Relaxed structures: Cmcm Al2TiO5(010) on Fd-3m Ge(110)

2 cells of Al2TiO5(010) on 3 of Ge(110), with [100] along [1-1-2]; the film is strained by +1.7% and −3.5% in the plane and +1.2% along its normal. The learned potential PET-MAD placed the film on the substrate, for up to three pairs of terminations. DFT then relaxed up to 6 Å on each side of the interface, with the rest of the substrate held and the rest of the film rigid, and the same atoms of each slab alone.

The interface (32 Al, 66 Ge, 6 H, 80 O and 16 Ti atoms), relaxed in r2SCAN+rVV10:
200
Lattice="4.0008 5.658 0 -8.0016 5.658 0 0 0 56" pbc="T T F"
H 0.011 1.942 7.593
H -6 5.136 7.589
H -1.999 5.136 7.589
H 2.002 5.136 7.589
H -3.99 7.6 7.593
H 0.011 7.6 7.593
Ge -3.997 2.852 8.835
Ge 0.004 2.852 8.835
Ge -1.997 4.229 8.835
Ge 2.004 4.229 8.835
Ge -3.997 8.509 8.835
Ge -1.997 9.887 8.835
Ge 0.004 1.418 10.806
Ge -5.998 5.659 10.807
Ge -1.997 5.659 10.807
Ge 2.004 5.659 10.807
Ge -3.997 7.076 10.806
Ge 0.004 7.076 10.806
Ge -3.999 2.829 12.809
Ge 0.002 2.829 12.809
Ge -5.999 4.246 12.809
Ge -1.998 4.246 12.809
Ge 2.003 4.246 12.809
Ge -3.999 8.487 12.809
Ge 0 1.415 14.809
Ge -6.001 5.658 14.809
Ge -2 5.658 14.809
Ge 2 5.658 14.809
Ge -4.001 7.072 14.809
Ge 0 7.072 14.809
Ge -4.001 2.829 16.81
Ge 0 2.829 16.81
Ge -6.001 4.244 16.81
Ge -2 4.244 16.81
Ge 2 4.244 16.81
Ge -4.001 8.487 16.81
Ge 0 1.415 18.81
Ge -6.001 5.658 18.81
Ge -2 5.658 18.81
Ge 2 5.658 18.81
Ge -4.001 7.072 18.81
Ge 0 7.072 18.81
Ge -4.001 2.829 20.811
Ge 0 2.829 20.811
Ge -6.001 4.244 20.811
Ge -2 4.244 20.811
Ge 2 4.244 20.811
Ge -4.001 8.487 20.811
Ge 0 1.415 22.811
Ge -6.001 5.658 22.811
Ge -2 5.658 22.811
Ge 2 5.658 22.811
Ge -4.001 7.072 22.811
Ge 0 7.072 22.811
Ge -0.036 2.777 24.808
Ge -3.949 2.876 24.796
Ge -5.988 4.238 24.822
Ge 1.956 4.194 24.797
Ge -1.954 4.29 24.807
Ge -4.007 8.487 24.824
Ge -0.083 1.158 26.657
Ge -1.904 5.902 26.661
Ge 1.893 5.493 26.867
Ge -5.965 5.593 26.86
Ge -4.023 7.124 26.859
Ge 0.118 7.232 26.865
Ge -0.229 2.545 28.603
Ge -3.942 3.38 28.635
Ge 1.973 3.673 28.625
Ge -1.738 4.502 28.601
Ge -6.225 4.525 29.073
Ge -3.76 8.189 29.071
O -0.717 1.509 30.15
O -1.238 5.519 30.15
O -3.345 2.763 30.356
O 1.398 4.265 30.359
Al -7.566 6.094 31.113
Al -2.381 6.581 31.13
Al -4.486 3.817 31.402
Al -5.458 8.857 31.395
Ti -2.012 2.112 31.552
Ti 0.063 4.905 31.552
O -3.59 5.368 31.578
O -6.366 7.311 31.588
O -1.617 8.103 31.649
O -4.332 10.235 31.658
O -5.856 4.827 32.292
O -4.088 7.844 32.289
O -0.977 3.513 32.392
O 1.021 6.34 32.444
O -0.522 1.096 32.751
O -1.434 5.926 32.752
O -3.478 3.149 32.86
O 1.531 3.869 32.858
Ti -4.972 6.335 32.975
Ti -2.972 9.165 33.008
Al 2.577 5.294 33.346
Al -0.514 7.375 33.348
Al 0.547 2.422 33.354
Al -2.483 4.587 33.357
O -3.843 5.595 34.213
O -6.1 7.073 34.215
O -1.898 8.344 34.231
O -4.043 9.985 34.233
O 0.087 2.752 35.063
O -2.027 4.261 35.065
O 2.104 5.605 35.064
O -0.045 7.065 35.065
Al -3.404 5.227 35.955
Al -6.538 7.441 35.955
Al -1.403 8.056 35.955
Al -4.537 10.27 35.955
Ti -0.97 3.506 36.373
O -4.515 3.891 36.44
O -7.427 5.949 36.441
Ti 1.03 6.336 36.373
O -2.514 6.72 36.44
O -5.426 8.778 36.441
O -4.97 6.333 36.866
O -2.969 9.162 36.866
O -1.972 2.092 37.162
O 0.029 4.921 37.162
O 0.485 2.477 37.589
O -2.425 4.534 37.592
O 2.485 5.306 37.589
O -0.425 7.363 37.592
Ti -5.971 4.918 37.655
Ti -3.97 7.747 37.655
Al -0.402 0.983 38.075
Al -3.536 3.198 38.073
Al 1.598 3.812 38.075
Al -1.535 6.027 38.073
O -4.89 4.195 38.959
O -7.05 5.648 38.959
O -2.89 7.024 38.959
O -5.049 8.477 38.959
O -0.889 1.362 39.791
O -3.051 2.817 39.789
O 1.111 4.191 39.791
O -1.05 5.646 39.789
Al -4.404 3.812 40.674
Al -7.538 6.027 40.674
Al -2.403 6.641 40.674
Al -5.538 8.856 40.674
Ti -1.97 2.092 41.093
Ti 0.03 4.921 41.093
O -3.514 5.305 41.16
O -6.426 7.363 41.161
O -1.514 8.134 41.16
O -4.426 10.192 41.161
O -5.97 4.918 41.585
O -3.969 7.747 41.585
O -0.971 3.507 41.882
O 1.029 6.336 41.882
O -0.516 1.063 42.309
O -3.425 3.119 42.311
O 1.485 3.892 42.309
O -1.425 5.949 42.311
Ti -4.971 6.333 42.374
Ti -2.97 9.162 42.374
Al 0.598 2.398 42.795
Al -2.535 4.613 42.793
Al 2.598 5.227 42.795
Al -0.535 7.442 42.793
O -3.916 5.588 43.65
O -1.916 8.417 43.65
O -6.025 7.079 43.652
O -4.024 9.908 43.652
O 0.132 2.726 44.545
O -2.07 4.282 44.541
O 2.133 5.555 44.545
O -0.07 7.111 44.541
Al -3.506 5.299 45.37
Al -6.434 7.368 45.371
Al -1.506 8.128 45.37
Al -4.434 10.197 45.371
Ti -0.971 3.506 45.789
O -4.462 3.854 45.824
O -7.483 5.988 45.835
Ti 1.029 6.336 45.789
O -2.462 6.683 45.824
O -5.482 8.817 45.835
O -4.972 6.335 46.369
O -2.971 9.164 46.369
O -1.981 2.098 46.562
O 0.02 4.927 46.562
O 0.384 2.548 47.216
O -2.338 4.473 47.197
O 2.385 5.377 47.216
O -0.338 7.302 47.197
Al -0.306 0.914 47.374
Al -3.63 3.265 47.36
Al 1.694 3.743 47.374
Ti -5.971 4.918 47.369
Al -1.63 6.094 47.36
Ti -3.97 7.747 47.369
O -4.804 4.096 48.397
O -7.132 5.742 48.404
O -2.803 6.925 48.397
O -5.131 8.571 48.404

The strained slab of Cmcm Al2TiO5(010) alone (32 Al, 80 O and 16 Ti atoms), relaxed in r2SCAN+rVV10:
128
Lattice="4.0008 5.658 0 -8.0016 5.658 0 0 0 32" pbc="T T F"
O -0.926 1.351 6.937
O -1 5.646 6.937
O -3.233 2.982 6.997
O 1.307 4.015 6.997
Al 0.225 0.537 7.955
Ti -2.067 2.157 8.017
Ti 0.141 4.84 8.018
Al -2.151 6.46 7.953
Al -4.391 3.8 8.071
Al -5.538 8.855 8.072
O -3.556 5.425 8.198
O -6.373 7.23 8.2
O -1.644 8.129 8.198
O -4.284 10.184 8.2
O -5.798 4.795 8.883
O -4.131 7.86 8.883
O -0.963 3.498 9.013
O 1.037 6.328 9.013
O -0.495 1.046 9.556
O -3.487 3.161 9.557
O 1.56 3.836 9.559
O -1.431 5.951 9.555
Ti -4.964 6.327 9.607
Ti -2.963 9.156 9.607
Al 0.504 2.448 10.027
Al -2.43 4.548 10.027
Al 2.517 5.293 10.027
Al -0.441 7.36 10.027
O -3.841 5.58 10.861
O -6.086 7.074 10.862
O -1.885 8.347 10.861
O -4.041 9.965 10.862
O 0.098 2.761 11.743
O -2.024 4.236 11.742
O 2.086 5.572 11.742
O -0.011 7.082 11.742
Al -3.396 5.219 12.609
Al -6.53 7.434 12.609
Al -1.396 8.048 12.609
Al -4.53 10.263 12.609
Ti -0.963 3.499 13.027
Ti 1.038 6.328 13.027
O -4.507 3.883 13.094
O -7.419 5.941 13.095
O -2.507 6.712 13.094
O -5.419 8.77 13.095
O -4.962 6.325 13.52
O -2.962 9.154 13.52
O -1.964 2.085 13.816
O 0.036 4.914 13.816
O 0.492 2.47 14.243
O -2.418 4.526 14.245
O 2.492 5.299 14.243
O -0.417 7.355 14.245
Ti -5.963 4.91 14.309
Ti -3.963 7.739 14.309
Al -0.395 0.976 14.729
Al -3.528 3.191 14.727
Al 1.606 3.805 14.729
Al -1.528 6.02 14.727
O -4.883 4.187 15.614
O -7.042 5.64 15.613
O -2.882 7.016 15.614
O -5.042 8.469 15.613
O -0.882 1.355 16.445
O -3.043 2.809 16.443
O 1.119 4.184 16.445
O -1.043 5.638 16.443
Al -4.396 3.805 17.328
Al -7.53 6.019 17.328
Al -2.396 6.634 17.328
Al -5.53 8.848 17.328
Ti -1.963 2.084 17.747
Ti 0.037 4.913 17.747
O -3.507 5.298 17.814
O -6.419 7.356 17.815
O -1.507 8.127 17.814
O -4.419 10.184 17.815
O -5.962 4.911 18.239
O -3.962 7.74 18.239
O -0.964 3.499 18.536
O 1.036 6.328 18.536
O -0.508 1.055 18.963
O -3.418 3.112 18.965
O 1.492 3.884 18.963
O -1.418 5.941 18.965
Ti -4.963 6.325 19.029
Ti -2.963 9.154 19.029
Al 0.605 2.39 19.449
Al -2.528 4.605 19.447
Al 2.606 5.219 19.449
Al -0.528 7.434 19.447
O -3.909 5.58 20.304
O -6.017 7.072 20.306
O -1.908 8.409 20.304
O -4.017 9.901 20.306
O 0.14 2.719 21.2
O -2.063 4.274 21.195
O 2.14 5.548 21.2
O -0.062 7.104 21.195
Al -3.499 5.291 22.024
Al -6.427 7.36 22.025
Al -1.498 8.12 22.024
Al -4.426 10.189 22.025
Ti -0.964 3.499 22.443
Ti 1.036 6.328 22.443
O -4.455 3.846 22.478
O -7.475 5.98 22.489
O -2.455 6.675 22.478
O -5.475 8.809 22.489
O -4.964 6.328 23.023
O -2.964 9.157 23.023
O -1.973 2.091 23.216
O 0.027 4.92 23.216
O 0.392 2.54 23.87
O -2.331 4.466 23.851
O 2.392 5.369 23.87
O -0.33 7.295 23.851
Al -0.299 0.907 24.028
Al -3.623 3.257 24.014
Al 1.702 3.736 24.028
Ti -5.963 4.91 24.023
Al -1.622 6.087 24.014
Ti -3.963 7.739 24.023
O -4.796 4.088 25.051
O -7.124 5.734 25.059
O -2.796 6.917 25.051
O -5.124 8.563 25.059
